Relaxed structures: In0.875Ga0.125As0.8125P0.1875/InAs0.8125P0.1875 on In0.875Ga0.125As0.8125P0.1875(001)

Each layer is strained to the substrate's lattice, and an alloy is one quasirandom cell.

Bulk In0.875Ga0.125As0.8125P0.1875, strained in its (001) plane (13 As, 2 Ga, 14 In and 3 P atoms), relaxed in r2SCAN+rVV10:
32
Lattice="8.4768 0 0 0 8.4768 0 0 0 11.9837" pbc="T T T"
Ga 4.27 4.26 0.776
In 8.448 4.259 0.778
In 8.405 8.446 0.828
In 4.294 8.458 0.812
As 2.222 4.251 2.172
As 6.257 4.342 2.266
P 6.341 8.366 2.347
As 2.119 8.47 2.254
In 2.139 2.136 3.727
In 6.337 2.091 3.683
Ga 6.292 6.389 3.719
In 2.179 6.349 3.764
P 4.355 6.378 5.15
As 8.364 6.364 5.12
As 4.253 2.106 5.248
As 8.462 2.112 5.214
In 4.272 4.306 6.659
In 8.452 4.263 6.693
In 4.3 8.415 6.715
In 8.419 8.452 6.748
As 6.35 4.242 8.232
As 2.132 4.254 8.193
As 2.141 8.462 8.222
P 6.339 8.469 8.253
In 6.332 2.09 9.726
In 6.336 6.382 9.727
In 2.149 2.13 9.767
In 2.142 6.347 9.766
As 8.463 6.371 11.233
As 8.453 2.098 11.266
As 4.254 6.272 11.323
As 4.268 2.205 11.355

Bulk InAs0.8125P0.1875, strained in its (001) plane (InAs0.8125P0.1875), relaxed in r2SCAN+rVV10:
{"group": "Pmm2", "cell": {"a": 8.477, "b": 8.477, "c": 12.215}, "sites": [["As", "1a", 0, 0, 0.4375], ["As", "1a", 0, 0, 0.9372], ["As", "1b", 0, 0.5, 0.4372], ["As", "1b", 0, 0.5, 0.9372], ["As", "1c", 0.5, 0, 0.4378], ["As", "4i", 0.2526, 0.2507, 0.6885], ["As", "4i", 0.2531, 0.2512, 0.1865], ["In", "2e", 0.251, 0, 0.3114], ["In", "2e", 0.256, 0, 0.8146], ["In", "2f", 0.2553, 0.5, 0.8154], ["In", "2f", 0.2558, 0.5, 0.3145], ["In", "2g", 0, 0.2503, 0.5644], ["In", "2g", 0, 0.2507, 0.0635], ["In", "2h", 0.5, 0.25, 0.0565], ["In", "2h", 0.5, 0.2551, 0.5597], ["P", "1c", 0.5, 0, 0.9377], ["P", "1d", 0.5, 0.5, 0.4375], ["P", "1d", 0.5, 0.5, 0.9378]]}

A superlattice of the two layers (39 As, 4 Ga, 44 In and 9 P atoms), relaxed in r2SCAN:
96
Lattice="8.4768 0 0 0 8.4768 0 0 0 36.2975" pbc="T T T"
Ga 4.262 4.311 0.73
In 4.298 8.408 0.743
In 8.454 4.276 0.751
In 8.398 8.428 0.784
As 2.226 4.269 2.142
As 6.25 4.36 2.225
As 2.124 8.461 2.198
P 6.332 8.356 2.302
In 6.327 2.094 3.631
In 2.146 2.133 3.674
In 2.178 6.359 3.739
Ga 6.29 6.394 3.692
P 4.354 6.381 5.127
As 8.362 6.368 5.096
As 4.252 2.107 5.212
As 8.462 2.113 5.162
In 4.271 4.305 6.634
In 8.452 4.258 6.66
In 4.301 8.421 6.691
In 8.419 8.46 6.717
As 6.352 4.241 8.209
As 2.13 4.254 8.171
As 2.139 8.466 8.2
P 6.341 8.472 8.228
In 6.334 2.089 9.708
In 2.141 6.349 9.748
In 6.338 6.386 9.707
In 2.147 2.131 9.751
As 8.462 6.375 11.222
As 8.452 2.095 11.256
As 4.269 2.2 11.339
As 4.255 6.277 11.308
Ga 4.273 4.257 12.74
In 8.442 4.259 12.748
In 8.407 8.446 12.812
In 4.292 8.46 12.795
As 2.223 4.249 14.132
As 6.252 4.337 14.243
P 6.34 8.37 14.336
As 2.119 8.475 14.25
In 6.339 2.095 15.682
In 2.135 2.154 15.715
In 2.183 6.332 15.738
Ga 6.285 6.385 15.701
As 8.365 6.339 17.089
P 4.351 6.362 17.137
As 4.248 2.118 17.248
As 8.466 2.136 17.219
In 4.28 4.31 18.685
In 8.443 4.283 18.726
In 4.265 8.407 18.691
In 8.458 8.432 18.693
As 2.135 4.284 20.215
As 2.126 8.432 20.22
As 6.347 4.265 20.293
As 6.358 8.452 20.27
In 2.125 2.121 21.724
In 6.355 2.114 21.786
In 2.156 6.356 21.832
In 6.324 6.364 21.858
As 0.018 2.12 23.312
As 4.223 2.119 23.308
P 4.232 6.358 23.332
As 0.008 6.357 23.353
In 4.234 4.275 24.822
In 4.233 8.44 24.82
In 0.006 0.009 24.884
In 0.005 4.229 24.887
As 2.142 4.241 26.41
As 6.336 4.24 26.403
As 2.142 8.473 26.404
As 6.335 8.474 26.397
In 2.166 2.114 27.95
In 6.31 2.115 27.95
In 2.16 6.361 27.958
In 6.316 6.36 27.958
P 4.236 2.114 29.446
As 0.001 2.105 29.46
As 0.003 6.369 29.464
P 4.235 6.359 29.453
In 4.234 0.004 30.907
In 4.227 4.231 30.896
In 0.01 4.239 30.992
In 0.003 8.473 31.038
As 2.17 0.003 32.537
As 2.149 4.228 32.509
As 6.326 4.238 32.465
As 6.306 8.471 32.518
In 6.323 2.142 34.03
In 6.274 6.328 34.042
In 2.154 2.128 34.093
In 2.203 6.341 34.067
As 8.465 6.362 35.482
As 8.446 2.106 35.569
P 4.251 6.256 35.615
As 4.272 2.218 35.671
